Relaxed point defects in NiTa2O6 (Pbcn)

Each is one defect in a periodic cell, named by the atoms that it adds and removes. Nearby atoms may have rearranged, and its site needn't be the most stable one. Unless it was free, the lattice is the bulk crystal's, which may come from another functional.

One O vacancy (Ni16O95Ta32, net moment 0.6 μB), relaxed in r2SCAN+U:
143
Lattice="0 0 10.1809 -9.2896 0 -5.0905 0 -16.9992 -10.1809" pbc="T T T"
Ta -9.288 -16.12 -14.001
O -8.048 -14.811 -13.231
O -5.683 -16.369 -12.347
Ni -6.969 -15.078 -11.456
O -8.204 -10.657 -10.698
O -8.251 -16.368 -10.567
O -3.621 -16.374 -10.564
O -8.06 -13.411 -10.583
O -5.737 -12.054 -9.793
O -5.898 -14.816 -9.682
Ta -9.287 -16.11 -8.91
Ta -4.667 -16.118 -8.915
Ta -6.982 -13.286 -8.912
Ta -2.332 -13.335 -8.902
O -8.042 -14.813 -8.144
O -3.407 -14.84 -8.133
O -8.226 -6.298 -8.091
O -8.202 -12.057 -8.038
O -3.543 -12.077 -8.018
O -7.996 -9.129 -8.021
O -5.687 -16.369 -7.255
O -1.028 -16.372 -7.256
O -1.218 -13.431 -7.256
O -5.874 -13.425 -7.247
O -5.949 -7.865 -7.235
O -5.718 -10.678 -7.123
Ni -6.969 -15.078 -6.368
Ni -2.322 -15.099 -6.363
Ta -0.002 -12.189 -6.39
Ta -6.981 -9.434 -6.373
Ta -2.325 -9.394 -6.352
Ni -4.61 -6.566 -6.399
Ta -4.639 -12.228 -6.345
O -8.221 -10.684 -5.589
O -3.578 -10.679 -5.588
O -8.039 -2.188 -5.594
O -8.251 -16.367 -5.475
O -3.616 -16.37 -5.474
O -8.062 -13.432 -5.491
O -3.411 -13.448 -5.49
O -8.029 -7.877 -5.463
O -3.358 -7.863 -5.476
O -8.19 -4.95 -5.47
O -5.737 -12.063 -4.695
O -1.094 -12.06 -4.715
O -6.014 -9.14 -4.655
O -1.296 -9.125 -4.695
O -5.707 -6.277 -4.674
O -5.867 -3.566 -4.697
O -5.892 -14.814 -4.595
O -1.243 -14.82 -4.598
Ta -6.904 -7.48 -3.944
Ta -4.65 -16.106 -3.824
Ta -6.979 -13.298 -3.822
Ta -2.307 -13.3 -3.817
Ni -9.26 -10.391 -3.795
Ni -4.659 -10.418 -3.81
Ni -0.008 -10.422 -3.821
Ta -2.331 -7.607 -3.815
Ta -4.592 -4.723 -3.8
Ni -6.965 -1.925 -3.819
O -3.398 -14.818 -3.055
O -3.614 -6.325 -3.06
O -8.187 -12.035 -2.955
O -8.233 -6.393 -3.043
O -3.551 -12.065 -2.942
O -3.372 -9.123 -2.923
O -8.058 -3.594 -2.937
O -3.407 -3.525 -2.932
O -8.251 -0.64 -2.929
O -1.027 -16.368 -2.168
O -5.879 -13.432 -2.158
O -1.223 -13.445 -2.169
O -6.107 -7.971 -2.229
O -1.305 -7.86 -2.159
O -5.747 -4.97 -2.173
O -1.108 -4.929 -2.159
O -5.741 -10.674 -2.059
O -1.077 -10.676 -2.052
O -5.888 -2.2 -2.045
Ni -2.327 -15.1 -1.28
Ta -4.63 -12.233 -1.275
Ta -0.022 -12.203 -1.257
Ta -2.325 -9.393 -1.271
Ni -9.282 -6.599 -1.256
Ni -4.657 -6.582 -1.281
Ni -0.034 -6.567 -1.259
Ta -6.966 -3.72 -1.275
Ta -9.277 -0.889 -1.271
Ta -4.65 -0.888 -1.28
Ta -2.301 -3.683 -1.238
Ta -6.837 -9.422 -1.087
O -3.573 -10.693 -0.511
O -8.044 -2.196 -0.507
O -3.396 -2.172 -0.497
O -3.44 -13.466 -0.401
O -7.967 -7.905 -0.355
O -3.375 -7.876 -0.384
O -8.195 -4.955 -0.381
O -3.555 -4.942 -0.408
O -1.143 -12.132 0.342
O -5.86 -9.164 0.448
O -1.291 -9.132 0.375
O -5.872 -3.58 0.385
O -1.215 -3.569 0.407
O -5.687 -0.64 0.378
O -1.024 -0.639 0.379
O -1.257 -14.85 0.499
O -5.728 -6.346 0.491
O -1.09 -6.323 0.502
Ni -4.585 -10.477 1.308
Ta -2.319 -7.63 1.27
Ta -7.013 -7.53 1.343
Ta -4.637 -4.803 1.256
Ta -0.006 -4.815 1.285
Ni -6.967 -1.927 1.27
Ni -2.324 -1.898 1.273
O -3.567 -6.328 2.029
O -3.417 -3.568 2.14
O -3.349 -9.143 2.17
O -8.067 -3.571 2.154
O -8.251 -0.633 2.156
O -3.622 -0.636 2.162
O -1.282 -7.873 2.929
O -5.736 -4.942 2.923
O -1.093 -4.946 2.954
O -5.893 -2.187 3.044
O -1.244 -2.178 3.044
O -1.056 -10.652 3.054
Ta -6.965 -3.711 3.816
Ta -2.329 -3.69 3.792
Ta -9.274 -0.889 3.814
Ta -4.652 -0.891 3.815
O -3.403 -2.181 4.587
O -3.535 -4.931 4.704
O -1.235 -3.536 5.483
O -5.681 -0.634 5.474
O -1.028 -0.627 5.468
O -1.066 -6.32 5.61
Ta -0.037 -4.751 6.349
Ni -2.317 -1.892 6.363
O -3.614 -0.627 7.254
O -1.24 -2.173 8.137
